Relaxed structures: amorphous Sn59Mg15Zn14In12 oxide

A learned potential made each cell by melting and quenching, and DFT then relaxed it at 0 K.

A cell of the glass, with its volume free (In4Mg6O61Sn22Zn5), relaxed in r2SCAN+rVV10:
98
Lattice="10.678 0 0 0 10.678 0 0 0 10.678" pbc="T T T"
O 0.085 1.535 0.15
O 9.433 6.724 0.398
O 1.121 4.738 0.534
Sn 5.037 6.304 0.557
Sn 9.586 10.654 0.637
Sn 7.559 2.872 0.712
In 1.78 8.56 0.96
O 7.883 9.423 1.014
O 4.586 10.581 1.02
Mg 9.911 4.819 1.258
O 2.723 2.469 1.368
O 5.793 2.636 1.39
Sn 5.843 9.079 1.385
O 3.894 7.713 1.625
O 6.615 7.157 1.721
O 10.495 8.978 1.766
O 4.394 4.975 1.937
Sn 8.75 7.745 1.951
Sn 2.368 4.398 2.115
O 8.629 3.394 2.293
Mg 3.126 0.667 2.436
O 9.52 0.612 2.623
O 2.281 9.369 2.827
O 0.532 3.949 2.884
O 9.337 5.999 2.864
O 1.738 6.316 2.966
Sn 5.017 3.269 3.06
O 5.987 9.629 3.304
Zn 7.807 10.674 3.297
Mg 0.379 10.01 3.357
O 4.47 1.43 3.596
Sn 3.092 7.674 3.589
O 1.413 1.075 3.653
In 10.254 2.269 3.742
Zn 7.906 4.793 3.656
O 8.469 8.767 3.663
O 3.269 3.87 3.863
Sn 0.079 5.376 4.239
O 6.32 3.906 4.401
O 7.079 1.224 4.499
O 4.744 7.543 4.679
Sn 6.736 8.318 4.687
O 9.35 3.884 4.874
O 7.18 6.392 4.871
Sn 5.273 0.792 5.309
O 0.475 9.882 5.275
O 3.496 10.196 5.267
O 10.122 6.801 5.485
O 2.352 7.838 5.529
Sn 1.93 0.714 5.632
O 1.47 5.156 5.648
Zn 7.841 2.674 5.651
O 1.175 2.618 5.839
Mg 2.858 3.786 5.761
Zn 5.89 5.23 5.835
O 9.475 1.291 5.959
O 5.823 9.652 6.103
O 3.715 1.879 6.27
O 8.124 8.577 6.269
Mg 8.441 6.571 6.429
Sn 4.014 8.59 6.455
Sn 9.638 9.939 6.528
Sn 1.042 6.818 6.7
O 6.388 1.872 6.894
O 4.445 4.491 6.936
O 7.548 4.838 6.955
Sn 0.025 2.389 7.429
O 5.388 7.41 7.359
O 0.936 0.576 7.605
O 0.135 8.473 7.604
O 2.584 6.385 7.869
In 4.759 2.732 7.999
O 3.249 9.442 8.12
O 8.469 10.326 8.121
O 8.961 2.787 8.215
In 6.838 8.748 8.185
Zn 4.509 5.953 8.317
O 10.647 5.836 8.364
O 8.218 7.065 8.49
Sn 7.507 1.329 8.562
O 1.422 3.307 8.795
Mg 1.323 9.671 8.753
O 5.981 10.62 8.848
Sn 7.707 4.838 8.88
O 3.671 1.584 9.335
O 6.547 3.014 9.318
Sn 1.7 5.439 9.444
Sn 9.983 7.568 9.377
O 6.096 5.693 9.662
Sn 4.209 10.279 9.728
O 10.268 9.511 9.848
O 1.331 7.46 10.005
O 3.606 5.419 10.065
O 5.319 8.39 10.171
Sn 1.918 1.932 10.301
O 8.632 4.308 10.51
O 2.222 10.36 10.457
O 8.076 1.145 10.559

A cell of the glass, with its volume free (In4Mg5O61Sn22Zn6), relaxed in r2SCAN+rVV10:
98
Lattice="10.7273 0 0 0 10.7273 0 0 0 10.7273" pbc="T T T"
Sn 10.085 3.115 0.175
Sn 4.558 5.481 0.437
Zn 7.736 8.489 0.395
O 9.03 1.445 0.484
O 6.375 1.859 0.462
O 8.92 6.705 0.72
O 3.482 0.397 0.793
O 1.121 2.401 0.961
O 3.627 3.722 1.224
O 6.435 5.144 1.374
Sn 4.886 9.059 1.352
Sn 1.37 8.049 1.546
O 8.289 9.91 1.599
In 4.768 2.049 1.745
O 9.341 4.023 1.756
O 0.629 10.009 1.782
Sn 7.545 1.027 1.894
O 6.42 7.822 1.882
Sn 1.824 0.86 1.972
O 1.261 5.999 1.974
Sn 9.94 5.847 2.251
O 3.138 8.594 2.376
O 4.267 5.973 2.496
Mg 2.605 4.696 2.686
O 10.414 7.822 2.704
O 5.708 10.449 2.678
O 6.418 2.267 3.093
Sn 6.33 6.221 3.127
Sn 9.577 9.64 3.066
O 9.107 0.983 3.241
O 3.354 1.578 3.151
O 8.385 6.1 3.566
O 1.09 1.22 3.88
O 0.256 4.003 4.029
In 3.506 7.192 4.093
Sn 10.15 2.215 4.421
O 5.504 7.696 4.442
O 2.667 5.337 4.526
O 8.035 9.246 4.451
Sn 6.1 9.702 4.577
O 6.294 4.834 4.681
O 10.604 9.764 4.736
O 8.451 3.301 4.763
Sn 2.872 1.262 5.068
Sn 6.451 2.711 5.076
O 2.23 8.297 5.2
O 10.509 6.317 5.346
Sn 8.617 5.249 5.39
O 4.305 10.175 5.408
O 6.886 0.679 5.616
O 4.511 2.335 5.608
Sn 1.21 4.706 5.673
Sn 0.285 8.187 5.825
Zn 8.881 10.416 5.913
O 9.94 1.363 6.246
O 1.877 2.813 6.174
O 2.11 0.225 6.586
Zn 5.939 5.407 6.713
O 7.603 6.318 6.676
O 9.854 4.246 6.792
Sn 3.121 9.212 6.864
O 6.937 3.372 6.999
O 4.21 4.939 7.069
O 9.566 8.936 7.063
Zn 8.785 2.585 7.277
Mg 6.159 0.369 7.498
In 3.731 3.061 7.51
O 1.438 5.339 7.546
O 4.2 7.583 7.52
O 1.4 8.228 7.549
O 6.547 9.195 7.541
Mg 0.972 1.429 7.74
Mg 8.047 7.875 7.819
Zn 3.129 6.131 8.199
O 7.782 1.156 8.433
O 5.044 1.704 8.488
Sn 10.426 5.079 8.534
O 9.703 6.869 8.64
O 3.917 9.92 8.578
O 2.426 2.25 8.947
O 10.227 2.3 8.936
Sn 5.331 8.469 9.007
Sn 0.038 8.587 8.99
O 0.424 10.582 8.967
In 6.62 2.803 9.247
Sn 9.32 0.472 9.479
O 6.994 7.276 9.469
Zn 3.576 0.783 9.576
O 8.623 4.185 9.581
O 5.898 4.714 9.676
O 8.955 9.257 9.717
O 3.15 5.194 9.841
O 0.532 4.577 10.231
Mg 2.255 3.569 10.405
O 1.287 7.938 10.362
Sn 7.56 5.636 10.468
O 5.979 9.697 10.532
O 4.408 7.526 10.673

A cell of the glass, with its volume free (In6Mg6O64Sn22Zn5), relaxed in r2SCAN+rVV10:
103
Lattice="10.8983 0 0 0 10.8983 0 0 0 10.8983" pbc="T T T"
Mg 2.919 7.93 0.081
O 3.505 10.106 0.333
O 3.608 3.621 0.499
O 0.847 3.694 0.538
O 9.72 9.795 0.717
O 6.712 9.859 0.758
Sn 2.301 5.046 0.889
O 8.384 6.784 1.017
O 9.194 4.16 1.096
In 10.38 7.748 1.126
O 5.643 2.386 1.158
Sn 7.463 3.246 1.44
O 1.529 8.421 1.511
O 8.033 1.385 1.569
In 5.469 8.539 1.74
O 0.678 5.967 1.844
O 3.491 6.43 1.756
Zn 6.398 0.505 1.976
Sn 2.366 10.27 2.036
Mg 9.706 0.671 2.144
O 2.234 1.366 2.097
Sn 3.839 2.503 2.177
Sn 10.798 4.04 2.373
O 6.782 4.714 2.691
O 0.454 10.561 2.737
O 2.075 3.986 2.831
Zn 4.934 5.646 2.811
O 3.788 9.083 2.9
O 4.787 0.894 2.961
Sn 8.105 6.41 3.026
O 10.498 2.264 3.103
O 6.215 7.193 3.207
O 9.657 7.827 3.159
In 2.087 7.149 3.275
O 9.525 5.058 3.586
O 4.428 3.695 3.721
O 6.199 9.834 3.784
O 8.85 10.568 3.752
Mg 1.106 1.347 3.965
Sn 10.435 9.419 4.139
O 2.562 0.038 4.42
O 7.53 2.475 4.421
Mg 6.217 3.81 4.446
O 3.675 6.188 4.422
Sn 4.507 10.609 4.543
O 1.199 8.428 4.634
Sn 2.746 4.345 4.816
O 1.12 5.595 4.751
Sn 7.567 9.967 5.148
O 8.368 6.522 5.274
O 0.22 0.032 5.449
O 1.846 2.61 5.41
Sn 10.181 5.662 5.438
In 5.037 7.22 5.618
O 6.073 5.242 5.751
O 3.901 9.01 5.757
O 9.182 9.008 5.968
Sn 2.017 9.783 6.02
O 5.002 0.928 6.066
Sn 8.5 2.355 6.05
O 9.925 3.812 6.085
O 6.638 8.461 6.312
O 7.804 0.431 6.568
O 3.68 4.044 6.653
Zn 0.573 2.897 6.848
Zn 3.465 1.945 6.868
Sn 8.267 7.49 7.129
O 0.681 9.006 7.246
In 10.057 10.565 7.214
O 10.116 6.657 7.271
O 2.41 0.3 7.438
O 1.96 6.353 7.402
O 9.858 1.745 7.548
O 7.247 3.049 7.566
Sn 6.131 4.833 7.663
O 4.927 6.701 7.747
Mg 5.885 0.57 7.842
Sn 2.979 4.983 8.36
O 7.62 5.965 8.405
O 1.658 3.37 8.453
Sn 0.758 7.472 8.515
O 4.801 9.845 8.542
O 4.384 1.552 8.92
O 4.796 4.42 9.048
Sn 5.547 8.112 9.009
O 7.489 8.545 8.953
O 9.741 9.762 9.027
Sn 8.429 2.389 9.235
O 9.833 3.871 9.191
O 7.312 0.707 9.317
Sn 3.173 10.836 9.331
O 1.796 8.885 9.624
Sn 0.476 2.581 9.9
O 2.395 6.049 10.037
O 10.419 6.962 10.023
O 1.478 0.826 10.069
Mg 5.072 2.899 10.222
In 8.889 5.467 10.245
O 7.197 3.639 10.299
Sn 8.18 10.044 10.29
Zn 0.295 10.193 10.27
O 9.8 1.452 10.407
O 4.909 7.632 10.783

A cell of the glass, with its volume free (In4Mg6O63Sn23Zn5), relaxed in r2SCAN+rVV10:
101
Lattice="10.8142 0 0 0 10.8142 0 0 0 10.8142" pbc="T T T"
O 6.232 2.259 0.008
O 6.621 5.453 0.039
O 6.929 9.451 0.028
Sn 8.557 6.069 0.546
Sn 4.894 9.315 0.537
O 0.543 1.301 0.601
Sn 1.756 8.534 0.586
O 1.143 3.773 0.788
O 3.61 1.88 0.993
O 9.045 3.168 1.346
Sn 5.217 4.563 1.263
O 10.412 6.471 1.276
O 0.034 9.196 1.294
O 3.113 9.74 1.291
O 8.573 0.36 1.429
Sn 1.391 5.59 1.501
Mg 1.987 2.301 1.904
O 3.405 5.276 1.934
O 8.205 7.658 1.909
O 5.135 7.894 1.916
Sn 7.615 9.526 2.026
Sn 10.474 0.211 2.063
Zn 5.062 1.449 2.195
O 5.861 10.449 2.211
O 8.251 5.262 2.488
O 1.879 7.373 2.511
O 5.711 3.196 2.567
Mg 10.271 7.858 2.68
Sn 9.554 3.821 3.098
O 5.753 5.779 3.077
Sn 3.919 6.903 3.139
O 10.474 2.003 3.272
O 1.163 0.02 3.433
O 0.545 4.808 3.35
O 9.36 9.711 3.363
Sn 7.507 6.693 3.737
O 4.197 0.707 3.808
O 2.397 2.762 3.954
O 7.062 8.674 4.122
Mg 6.307 4.058 4.162
O 9.476 7.064 4.355
In 5.326 9.922 4.397
O 8.354 3.618 4.641
O 3.8 8.437 4.563
Zn 2.177 9.588 4.574
O 3.58 5.644 4.738
Sn 0.597 1.357 4.937
Sn 1.881 4.516 4.901
O 7.041 0.298 5.124
Sn 8.616 9.916 5.19
Sn 3.725 1.813 5.341
O 6.927 5.666 5.411
O 5.535 2.882 5.596
O 0.662 8.94 5.722
O 2.201 0.586 5.838
O 9.777 0.599 5.861
O 1.376 6.19 5.896
O 0.602 3.15 5.986
Sn 10.448 7.195 6.114
Mg 3.277 6.915 6.323
O 4.788 0.23 6.517
O 3.166 3.479 6.503
Sn 8.178 4.49 6.488
O 8.848 8.613 6.659
Sn 6.457 1.411 6.792
O 8.085 2.597 7.13
O 9.694 5.553 7.053
Mg 4.978 4.182 7.215
O 3.033 8.638 7.241
Sn 1.211 9.289 7.73
Sn 1.653 3.123 7.822
O 6.333 8.303 7.828
O 4.394 5.984 7.867
O 0.654 0.339 7.988
In 9.513 1.118 8.013
O 7.35 0.119 8.065
O 6.843 4.876 8.074
O 0.088 7.675 8.094
O 5.449 2.509 8.245
In 4.613 9.548 8.165
O 1.637 4.93 8.545
Sn 8.118 8.956 8.575
O 10.807 2.707 8.751
Mg 10.751 5.836 8.781
O 2.68 1.88 8.996
Sn 6.054 6.599 9
Zn 7.129 3.444 9.425
Zn 3.157 5.691 9.453
O 9.32 10.217 9.459
O 8.038 7.183 9.574
O 8.643 2.194 9.705
O 1.887 9.51 9.653
Zn 1.432 0.585 9.831
O 4.776 10.789 9.831
O 4.669 7.878 9.871
Sn 4.4 2.082 9.987
O 9.543 4.91 10.028
O 4.312 4.239 10.272
In 7.521 0.631 10.403
Sn 10.266 3.08 10.649
O 1.914 6.679 10.634

A cell of the glass, with its volume free (In4Mg6O61Sn22Zn5), relaxed in r2SCAN+rVV10:
98
Lattice="10.7371 0 0 0 10.7371 0 0 0 10.7371" pbc="T T T"
O 7.494 3.101 0.242
Zn 1.641 7.248 0.279
Sn 9.576 2.566 0.415
O 5.682 5.637 0.383
O 5.284 0.163 0.709
O 8.722 6.421 0.674
Mg 0.715 10.394 0.738
O 4.315 8.205 0.857
O 7.602 8.914 0.867
Sn 3.938 4.867 1.045
O 0.593 1.695 1.08
Sn 7.216 0.085 1.43
Sn 4.642 1.853 1.587
O 8.861 1.213 1.747
O 2.139 4.31 1.792
In 10.091 5.74 2.021
O 9.658 3.761 2.127
O 1.14 6.863 2.124
O 10.323 9.336 2.263
O 2.08 9.865 2.28
O 6.378 1.619 2.498
O 4.775 3.669 2.499
Zn 8.525 8.386 2.479
Sn 1.362 2.652 2.604
Mg 7.745 3.032 2.761
O 3.985 6.038 2.828
Mg 4.667 7.899 2.773
O 3.125 1.612 2.876
O 5.058 9.877 3.221
Zn 9.749 0.286 3.301
O 7.894 10.087 3.357
O 7.119 4.893 3.535
Mg 2.117 5.606 3.462
O 9.339 7.006 3.54
Sn 0.997 8.48 3.461
O 6.391 7.573 3.768
Sn 3.27 10.504 3.759
O 0.345 1.556 3.985
O 0.991 4.074 4.088
Sn 5.189 4.806 4.073
O 3.006 8.504 4.257
O 8.42 2.42 4.514
Sn 7.853 6.373 4.735
Sn 6.446 9.484 4.666
O 1.23 6.83 4.789
O 0.325 9.798 4.937
Sn 10.155 3.175 4.995
O 9.469 5.093 5.525
O 4.089 5.673 5.543
O 3.068 0.558 5.559
O 5.677 3.496 5.599
O 6.135 0.381 5.736
O 7.906 8.396 5.691
Zn 7.069 2.026 5.833
Zn 9.61 9.091 6.044
O 5.12 8.823 6.245
In 3.35 7.663 6.254
Sn 1.23 0.38 6.423
O 6.842 6.022 6.413
Sn 0.312 6.095 6.377
O 10.537 2.045 6.59
Mg 4.62 10.727 6.939
Sn 5.291 4.787 7.132
O 10.141 7.616 7.194
O 0.901 4.476 7.272
O 2.218 9.456 7.265
In 6.623 7.888 7.463
O 10.423 10.226 7.487
O 1.926 6.861 7.606
O 7.822 1.585 7.719
O 1.85 1.537 7.964
O 3.754 3.937 8.047
O 4.799 6.578 8.031
Sn 0.268 2.976 8.419
O 8.051 9.093 8.44
O 4.892 1.291 8.502
O 6.585 4.047 8.545
Sn 0.829 8.559 8.477
Mg 2.359 5.189 8.641
Sn 8.901 0.14 8.719
O 4.852 8.994 9.074
Sn 6.584 2.164 9.235
Sn 3.244 2.316 9.199
O 7.143 6.959 9.369
O 10.142 1.51 9.489
O 1.724 3.564 9.695
O 9.68 4.057 9.706
O 0.012 7.212 9.791
Sn 5.023 7.144 9.978
Sn 8.792 8.056 10.145
O 10.008 9.713 10.09
O 7.495 0.608 10.15
In 7.647 5.035 10.165
O 1.922 9.067 10.228
O 3.105 6.089 10.333
Sn 3.81 9.858 10.533
O 2.932 0.894 10.679
O 4.49 3.089 10.722

A cell of the glass, with its volume free (In4Mg5O61Sn22Zn6), relaxed in r2SCAN+rVV10:
98
Lattice="10.6287 0 0 0 10.6287 0 0 0 10.6287" pbc="T T T"
O 3.448 4.676 0.026
O 3.533 1.509 0.186
In 10.183 2.038 0.219
Sn 9.572 6.482 0.234
O 2.113 8.228 0.277
Sn 5.833 8.203 0.52
O 8.914 4.509 0.558
O 5.684 10.187 0.721
Sn 1.7 4.483 0.871
O 0.698 0.186 0.996
O 4.35 7.019 1.191
O 6.453 2.899 1.641
Zn 7.74 0.83 1.691
O 1.238 2.764 1.695
Sn 2.453 1.006 1.852
O 9.72 7.191 1.965
O 9.185 2.228 2.194
Sn 2.586 7.874 2.236
O 3.322 9.81 2.217
Sn 8.215 4.082 2.445
O 1.749 5.828 2.402
O 8.647 9.829 2.39
O 7.229 5.86 2.559
O 6.151 8.312 2.588
Mg 8.09 7.872 2.708
Zn 5.143 10.07 2.76
O 3.695 2.055 2.978
Sn 10.493 10.072 3.033
O 4.667 4.61 3.106
Sn 5.421 6.468 3.297
O 0.971 8.448 3.324
Mg 0.153 2.632 3.352
O 1.197 0.893 3.518
Sn 5.5 2.807 3.485
Mg 10.621 6.62 3.543
O 6.19 0.791 3.63
O 9.968 4.572 3.573
Zn 2.899 4.914 3.844
O 3.551 7.095 3.862
O 7.372 3.369 4.216
O 1.668 3.489 4.436
O 8.745 7.473 4.509
Mg 2.827 1.892 4.793
O 9.783 10.402 4.896
O 3.685 0.036 5.091
O 5.936 6.763 5.184
O 4.797 2.491 5.427
O 1.013 6.313 5.368
Sn 0.256 4.366 5.512
Sn 5.581 0.589 5.615
O 9.91 2.449 5.648
Mg 8.419 9.262 5.598
O 3.646 4.847 5.829
O 6.479 9.408 5.832
Sn 7.71 6.403 5.938
Sn 8.023 3.157 6.208
O 9.107 4.964 6.25
O 1.851 1.41 6.542
Sn 2.859 6.505 6.48
Sn 10.501 0.641 6.585
O 7.059 1.457 6.635
O 6.65 4.569 6.59
Zn 0.269 7.735 6.647
O 3.7 8.306 6.618
O 0.973 9.517 6.784
Sn 2.843 10.155 6.833
O 9.043 7.848 6.904
O 1.071 4.124 7.333
Sn 4.875 4.282 7.443
Sn 5.543 8.565 7.442
O 8.954 10.448 7.496
O 4.776 10.555 7.537
O 6.804 7.071 7.741
O 1.548 6.943 7.971
O 4.079 6.05 8.09
O 8.51 2.852 8.235
Sn 1.792 2.512 8.339
O 3.726 2.871 8.332
Sn 7.691 0.972 8.627
Zn 0.331 5.401 8.556
O 0.383 1.071 8.715
Sn 8.32 8.122 8.74
O 6.935 9.598 8.767
O 9.095 5.979 8.947
O 2.687 10.356 8.899
O 5.978 4.347 9.22
Zn 7.887 4.412 9.289
O 5.912 1.538 9.436
O 4.688 8.474 9.421
Sn 4.555 0.096 9.694
In 3.143 6.751 9.821
O 9.982 8.374 9.797
In 0.936 9.673 9.839
O 0.852 3.395 9.887
O 0.858 5.923 10.406
O 8.512 0.925 10.458
In 5.007 3.172 10.605
O 7.572 7.46 10.592
